Relaxed structures: Cmc21 BaMgF4(010) on F-43m InP(110)

1 cell of BaMgF4(010) on 1 of InP(110), with [100] along [1-10]; the film is strained by +2.1% and +1.3% in the plane and −1.1% along its normal. The learned potential PET-MAD placed the film on the substrate, for up to three pairs of terminations. DFT then relaxed up to 6 Å on each side of the interface, with the rest of the substrate held and the rest of the film rigid, and the same atoms of each slab alone.

The interface (6 Ba, 24 F, 11 In, 6 Mg and 11 P atoms), relaxed in r2SCAN+rVV10:
58
Lattice="4.162 0 0 0 5.886 0 0 0 56" pbc="T T F"
P 2.079 4.235 6.667
In 4.16 5.468 7.328
In 2.084 2.93 8.887
P 0.002 1.466 8.987
P 2.082 4.383 11.021
In 0.002 5.865 11.081
P 0 1.472 13.127
In 2.081 2.943 13.127
In 0 0 15.208
P 2.081 4.415 15.208
P 0 1.472 17.289
In 2.081 2.943 17.289
In 0 0 19.37
P 2.081 4.415 19.37
P 0 1.472 21.451
In 2.081 2.943 21.451
P 2.079 4.406 23.536
In 4.16 5.885 23.53
P 4.159 1.471 25.627
In 2.078 2.949 25.637
In 4.157 5.601 27.449
P 2.076 4.265 27.799
F 4.156 0.763 29.534
F 4.155 3.829 30.328
Ba 2.074 2.386 30.482
Mg 4.156 5.524 31.198
F 2.074 5.622 31.347
F 4.155 1.444 32.103
F 4.154 4.474 32.852
F 2.073 2.675 33.513
Mg 4.154 2.627 33.684
Ba 2.072 5.362 34.528
F 4.154 1.077 34.86
F 4.154 3.81 35.249
F 2.074 0.868 36.739
F 2.072 4.021 37.129
Ba 4.155 2.427 37.466
Mg 2.074 5.571 38.286
F 4.155 5.619 38.425
F 2.073 1.47 39.195
F 2.075 4.414 39.839
F 4.154 2.675 40.608
Mg 2.073 2.629 40.747
Ba 4.155 5.371 41.566
F 2.072 1.077 41.904
F 2.073 3.81 42.294
F 4.155 0.868 43.784
F 4.153 4.021 44.173
Ba 2.074 2.427 44.51
Mg 4.156 5.569 45.333
F 2.075 5.618 45.495
F 4.154 1.457 46.271
F 4.155 4.348 46.844
F 2.072 2.641 47.721
Mg 4.154 2.58 47.908
Ba 2.071 5.323 48.477
F 4.154 0.941 48.918
F 4.153 3.895 49.338

The strained slab of Cmc21 BaMgF4(010) alone (6 Ba, 24 F and 6 Mg atoms), relaxed in r2SCAN+rVV10:
36
Lattice="4.162 0 0 0 5.886 0 0 0 33.6" pbc="T T F"
F 4.149 0.957 6.978
F 4.15 3.887 7.394
Ba 2.067 2.383 7.841
Mg 4.151 5.526 8.403
F 2.069 5.586 8.595
F 4.151 1.404 9.474
F 4.15 4.4 10.04
F 2.071 2.677 10.816
Mg 4.152 2.628 10.986
Ba 2.069 5.377 11.784
F 4.151 1.081 12.144
F 4.152 3.814 12.533
F 2.072 0.872 14.024
F 2.07 4.025 14.413
Ba 4.152 2.431 14.75
Mg 2.072 5.575 15.57
F 4.153 5.623 15.709
F 2.071 1.474 16.48
F 2.072 4.418 17.123
F 4.152 2.679 17.892
Mg 2.071 2.633 18.031
Ba 4.152 5.375 18.85
F 2.07 1.081 19.188
F 2.071 3.814 19.578
F 4.153 0.872 21.068
F 4.151 4.025 21.457
Ba 2.071 2.431 21.794
Mg 4.154 5.573 22.617
F 2.072 5.622 22.779
F 4.151 1.461 23.555
F 4.152 4.352 24.129
F 2.07 2.645 25.005
Mg 4.152 2.584 25.193
Ba 2.068 5.327 25.761
F 4.151 0.945 26.202
F 4.151 3.899 26.622
